Relaxed structures: LuSc2S4

In LuSc2S4, every Lu atom was replaced by Cr or Bi. Each began in the structure of LuSc2S4, and the atoms and the lattice relaxed within its symmetry.

LuSc2S4 (C2/m), relaxed in vdW-DF2 (VASP):
{"group": "C2/m", "cell": {"a": 12.798, "b": 3.819, "c": 6.564, "beta": 100.71}, "sites": [["Lu", "2a", 0, 0, 0], ["S", "4i", 0.1289, 0.5, 0.8805], ["S", "4i", 0.1344, 0, 0.3683], ["Sc", "4i", 0.2453, 0, 0.7389]]}

LuSc2S4 (C2/m), relaxed in r2SCAN+SOC (our DFT code):
{"group": "C2/m", "cell": {"a": 12.49, "b": 3.723, "c": 6.417, "beta": 100.7}, "sites": [["Lu", "2a", 0, 0, 0], ["S", "4i", 0.1282, 0.5, 0.8779], ["S", "4i", 0.1326, 0, 0.3698], ["Sc", "4i", 0.2466, 0, 0.7412]]}

Sc2CrS4 (C2/m), spin-polarized, relaxed in PBEsol (our DFT code):
{"group": "C2/m", "cell": {"a": 11.426, "b": 3.6, "c": 6.26, "beta": 102.23}, "sites": [["Cr", "2a", 0, 0, 0], ["S", "4i", 0.1152, 0.5, 0.8823], ["S", "4i", 0.1234, 0, 0.3558], ["Sc", "4i", 0.2417, 0, 0.7439]]}

Sc2CrS4 (C2/m), spin-polarized, relaxed in HSE06 (our DFT code):
{"group": "C2/m", "cell": {"a": 12.329, "b": 3.718, "c": 6.411, "beta": 104.6}, "sites": [["Cr", "2a", 0, 0, 0], ["S", "4i", 0.124, 0.5, 0.8758], ["S", "4i", 0.1373, 0, 0.3466], ["Sc", "4i", 0.2397, 0, 0.7462]]}

Sc2BiS4 (C2/m), unstable to distortion according to a learned potential, relaxed in PBEsol (our DFT code):
{"group": "C2/m", "cell": {"a": 14.639, "b": 3.572, "c": 6.505, "beta": 105.5}, "sites": [["Bi", "2a", 0, 0, 0], ["S", "4i", 0.1456, 0.5, 0.8634], ["S", "4i", 0.1509, 0, 0.359], ["Sc", "4i", 0.2482, 0, 0.7513]]}

Sc2BiS4 (C2/m), unstable to distortion according to a learned potential, relaxed in vdW-DF2 (VASP):
{"group": "C2/m", "cell": {"a": 15.29, "b": 3.728, "c": 6.711, "beta": 106.14}, "sites": [["Bi", "2a", 0, 0, 0], ["S", "4i", 0.1487, 0.5, 0.8606], ["S", "4i", 0.1545, 0, 0.3551], ["Sc", "4i", 0.2469, 0, 0.7513]]}

Sc2BiS4 (C2/m), unstable to distortion according to a learned potential, relaxed in r2SCAN+SOC (our DFT code):
{"group": "C2/m", "cell": {"a": 14.775, "b": 3.661, "c": 6.564, "beta": 104.97}, "sites": [["Bi", "2a", 0, 0, 0], ["S", "4i", 0.1468, 0.5, 0.8665], ["S", "4i", 0.1532, 0, 0.3576], ["Sc", "4i", 0.2468, 0, 0.7506]]}

Sc2BiS4 (C2/m), unstable to distortion according to a learned potential, relaxed in HSE06 (our DFT code):
{"group": "C2/m", "cell": {"a": 14.796, "b": 3.618, "c": 6.584, "beta": 106.11}, "sites": [["Bi", "2a", 0, 0, 0], ["S", "4i", 0.1462, 0.5, 0.8625], ["S", "4i", 0.1526, 0, 0.3548], ["Sc", "4i", 0.2471, 0, 0.7518]]}
